Relaxed structures from a DFT study of Ti(C5Me5)(OMe)3 adsorbed on bare C54-TiSi2(001)

They can include metastable forms and reference structures, such as a clean host or a free molecule. Learned potentials proposed many of the starting structures, and made any amorphous part.

A slab (64 Si and 32 Ti atoms), relaxed in vdW-DF2 with the first 48 atoms held:
96
Lattice="12.8861 0 0 -1.8106 12.8293 0 0 0 30.81" pbc="T T F"
Si 5.096 0.261 5.135
Ti 2.303 0.802 5.135
Si 12.396 1.342 5.135
Si 9.702 1.865 5.135
Ti 6.909 2.405 5.135
Si 4.116 2.946 5.135
Si 1.421 3.468 5.135
Ti 11.515 4.009 5.135
Si 8.722 4.55 5.135
Si 6.028 5.072 5.135
Ti 3.235 5.613 5.135
Si 0.442 6.154 5.135
Si 10.634 6.676 5.135
Ti 7.841 7.217 5.135
Si 5.048 7.757 5.135
Si 2.354 8.28 5.135
Ti -0.44 8.82 5.135
Si 9.654 9.361 5.135
Si 6.959 9.883 5.135
Ti 4.166 10.424 5.135
Si 1.373 10.964 5.135
Si -1.321 11.486 5.135
Ti 8.773 12.027 5.135
Si 5.979 12.568 5.135
Ti 0 0 7.319
Si 10.093 0.541 7.319
Si 7.399 1.063 7.319
Ti 4.606 1.604 7.319
Si 1.813 2.144 7.319
Si 12.005 2.666 7.319
Ti 9.212 3.207 7.319
Si 6.419 3.749 7.319
Si 3.725 4.27 7.319
Ti 0.931 4.811 7.319
Si 11.025 5.352 7.319
Si 8.331 5.873 7.319
Ti 5.538 6.415 7.319
Si 2.745 6.956 7.319
Si 0.05 7.478 7.319
Ti 10.144 8.019 7.319
Si 7.35 8.559 7.319
Si 4.656 9.081 7.319
Ti 1.864 9.622 7.319
Si -0.929 10.163 7.319
Si 9.262 10.685 7.319
Ti 6.469 11.226 7.319
Si 3.677 11.766 7.319
Si 0.982 12.288 7.319
Si 3.677 0.541 9.46
Ti 11.05 1.599 9.518
Si 8.189 2.223 9.506
Si 5.583 2.611 9.54
Ti 2.758 3.194 9.532
Si 0.026 3.754 9.478
Si 10.152 4.221 9.495
Si 4.597 5.401 9.494
Si 1.837 5.868 9.478
Ti -0.895 6.428 9.532
Si 9.166 7.011 9.541
Si 6.561 7.399 9.507
Ti 3.699 8.023 9.517
Si 11.072 9.082 9.46
Si 5.664 10.118 9.497
Si 2.729 10.698 9.474
Si 10.209 11.754 9.475
Si 7.275 12.333 9.497
Si 0.877 1.002 9.554
Ti 7.375 4.811 9.562
Si 0.985 8.62 9.554
Ti 8.316 9.636 9.627
Ti 0.026 11.226 9.578
Ti 4.622 12.815 9.627
Si 4.178 10.304 11.392
Si 8.759 12.147 11.393
Ti 8.612 0.915 11.63
Si 3.101 1.561 11.609
Ti 0.562 2.48 11.61
Ti 4.878 3.988 11.559
Si 2.229 4.676 11.628
Si -0.366 4.946 11.627
Ti 9.871 5.634 11.559
Ti 1.301 7.143 11.61
Si 11.648 8.062 11.608
Ti 6.137 8.707 11.63
Ti 10.679 10.423 11.616
Ti 2.258 12.029 11.616
Si 10.745 3.021 11.668
Si 4.003 6.601 11.668
Si 0.794 9.741 11.745
Si -0.742 12.711 11.745
Si 8.314 3.508 11.768
Si 6.434 6.114 11.769
Si 5.569 1.512 11.878
Si 9.181 8.11 11.88
Si 8.152 10.079 12.567
Si 4.786 12.372 12.567

A slab (64 Si and 32 Ti atoms), relaxed in optB88-vdW with the first 48 atoms held:
96
Lattice="12.6778 0 0 -1.7814 12.6219 0 0 0 30.312" pbc="T T F"
Si 5.014 0.257 5.052
Ti 2.265 0.789 5.052
Si 12.195 1.321 5.052
Si 9.545 1.835 5.052
Ti 6.797 2.366 5.052
Si 4.05 2.899 5.052
Si 1.398 3.412 5.052
Ti 11.329 3.945 5.052
Si 8.581 4.476 5.052
Si 5.93 4.99 5.052
Ti 3.183 5.522 5.052
Si 0.434 6.054 5.052
Si 10.462 6.568 5.052
Ti 7.714 7.1 5.052
Si 4.966 7.632 5.052
Si 2.316 8.146 5.052
Ti -0.433 8.677 5.052
Si 9.498 9.21 5.052
Si 6.847 9.723 5.052
Ti 4.099 10.256 5.052
Si 1.351 10.787 5.052
Si -1.299 11.3 5.052
Ti 8.631 11.833 5.052
Si 5.883 12.365 5.052
Ti 0 0 7.201
Si 9.93 0.532 7.201
Si 7.279 1.046 7.201
Ti 4.532 1.578 7.201
Si 1.783 2.11 7.201
Si 11.811 2.623 7.201
Ti 9.063 3.156 7.201
Si 6.315 3.688 7.201
Si 3.665 4.201 7.201
Ti 0.916 4.733 7.201
Si 10.847 5.265 7.201
Si 8.196 5.779 7.201
Ti 5.448 6.311 7.201
Si 2.701 6.843 7.201
Si 0.049 7.357 7.201
Ti 9.98 7.889 7.201
Si 7.231 8.421 7.201
Si 4.581 8.934 7.201
Ti 1.834 9.466 7.201
Si -0.914 9.999 7.201
Si 9.113 10.512 7.201
Ti 6.364 11.045 7.201
Si 3.617 11.576 7.201
Si 0.966 12.089 7.201
Si 3.58 0.567 9.345
Si 5.465 2.6 9.348
Ti 7.256 4.734 9.313
Si 9.046 6.868 9.348
Si 10.93 8.903 9.344
Si 2.661 10.55 9.322
Si 10.069 11.54 9.323
Si 0.886 1.036 9.396
Ti 10.854 1.586 9.409
Si 8.094 2.179 9.359
Ti 2.705 3.154 9.359
Si -0.018 3.699 9.357
Si 9.984 4.19 9.352
Si 4.527 5.276 9.352
Si 1.852 5.764 9.357
Ti -0.871 6.313 9.363
Si 6.418 7.288 9.359
Ti 3.656 7.88 9.41
Si 0.947 8.432 9.397
Si 5.576 9.943 9.365
Ti 0.026 11.044 9.437
Si 7.152 12.148 9.364
Ti 8.181 9.484 9.459
Ti 4.548 12.605 9.459
Si 4.029 10.052 11.22
Si 8.697 12.037 11.218
Ti 9.568 5.546 11.448
Ti 8.497 0.963 11.493
Si 3.112 1.713 11.475
Ti 0.525 2.449 11.495
Si 10.422 3.046 11.472
Si 7.744 3.561 11.548
Ti 4.949 3.922 11.451
Si 2.243 4.521 11.482
Si -0.405 4.937 11.48
Si 6.773 5.909 11.549
Si 4.087 6.42 11.472
Ti 1.307 7.013 11.494
Si 11.399 7.764 11.473
Ti 6.011 8.505 11.492
Si 0.802 9.599 11.525
Ti 10.512 10.215 11.48
Ti 2.214 11.876 11.479
Si -0.749 12.486 11.521
Si 5.6 1.447 11.551
Si 8.909 8.019 11.552
Si 7.932 10.005 12.271
Si 4.795 12.084 12.273
